Relaxed crystal structures

HgInPTe (R3m), relaxed in r2SCAN+rVV10:
{"group": "R3m", "cell": {"a": 4.319, "c": 21.992}, "sites": [["Hg", "3a", 0, 0, 0], ["In", "3a", 0, 0, 0.4783], ["P", "3a", 0, 0, 0.1124], ["Te", "3a", 0, 0, 0.6068]]}

HgInAsTe (R3m), relaxed in r2SCAN+rVV10:
{"group": "R3m", "cell": {"a": 4.418, "c": 22.18}, "sites": [["Hg", "3a", 0, 0, 0], ["In", "3a", 0, 0, 0.4839], ["As", "3a", 0, 0, 0.1161], ["Te", "3a", 0, 0, 0.6115]]}
